Relaxed structures: P63/mmc Lu(0001) on R-3m Ba3Nb2O8(0001)

3 cells of Lu(0001) on 1 of Ba3Nb2O8(0001), with [01-10] along [1-210]; the film is strained by −0.9% and −0.9% in the plane and +0.6% along its normal. The learned potential PET-MAD placed the film on the substrate, for up to three pairs of terminations. DFT then relaxed up to 6 Å on each side of the interface, with the rest of the substrate held and the rest of the film rigid, and the same atoms of each slab alone.

The interface (Ba9Lu15Nb6O24), relaxed in r2SCAN+rVV10:
54
Lattice="6.0061 0 0 -3.003 5.2014 0 0 0 46.08" pbc="T T F"
Ba 3 5.2 7.038
O 2.592 0.048 7.616
O 4.671 2.223 7.63
O 1.748 2.94 7.64
Nb 3.003 1.732 8.25
O -2.994 5.19 9.472
Ba -0.007 3.478 9.688
O 3.01 1.703 10.096
Nb 0 0 11.319
O 0 1.741 11.933
O -1.495 4.331 11.933
O 1.495 4.331 11.933
Ba 3.003 1.734 12.63
Ba 0 3.468 14.024
O 1.508 0.871 14.721
O 4.498 0.871 14.721
O 3.003 3.46 14.721
Nb 0 0 15.346
O 0 3.468 16.585
Ba 3.003 1.734 16.885
O 0 0 17.185
Nb 0 3.468 18.425
O 3.003 0.007 19.049
O 1.508 2.597 19.049
O 4.498 2.597 19.049
Ba 0 0 19.746
Ba 3.003 1.734 21.141
O 0 1.726 21.837
O -1.508 4.338 21.837
O 1.508 4.338 21.837
Nb 0.003 3.465 22.526
Ba -2.934 5.161 23.858
O 2.964 0.054 24.005
O 4.445 2.635 24.011
Nb 3.168 1.646 25.037
Ba 0.158 3.38 26.028
O 1.657 0.897 26.425
O 2.988 3.33 26.428
O 4.498 0.924 26.466
Lu -2.902 5.156 27.577
Lu 3.042 1.723 27.987
Lu -0.059 3.494 29.353
Lu 4.155 0.344 31.05
Lu 1.151 1.371 30.985
Lu 3.547 3.46 31.022
Lu 5.966 0 33.733
Lu 2.963 1.734 33.733
Lu -0.04 3.468 33.733
Lu 0.959 1.727 36.464
Lu 3.962 3.461 36.464
Lu 0.959 5.194 36.464
Lu 2.96 1.717 39.112
Lu -0.043 3.451 39.112
Lu 2.96 5.184 39.112

The strained slab of P63/mmc Lu(0001) alone (Lu15), relaxed in r2SCAN+rVV10:
15
Lattice="6.0061 0 0 -3.003 5.2014 0 0 0 24" pbc="T T F"
Lu 5.919 0.031 6.515
Lu 2.916 1.764 6.515
Lu -0.087 3.498 6.515
Lu 3.923 0.041 9.242
Lu 0.92 1.775 9.242
Lu 3.923 3.509 9.242
Lu 5.928 0.045 12
Lu 2.925 1.779 12
Lu -0.078 3.513 12
Lu 3.924 0.038 14.731
Lu 0.921 1.772 14.731
Lu 3.924 3.506 14.731
Lu 5.925 0.029 17.379
Lu 2.922 1.762 17.379
Lu -0.081 3.496 17.379
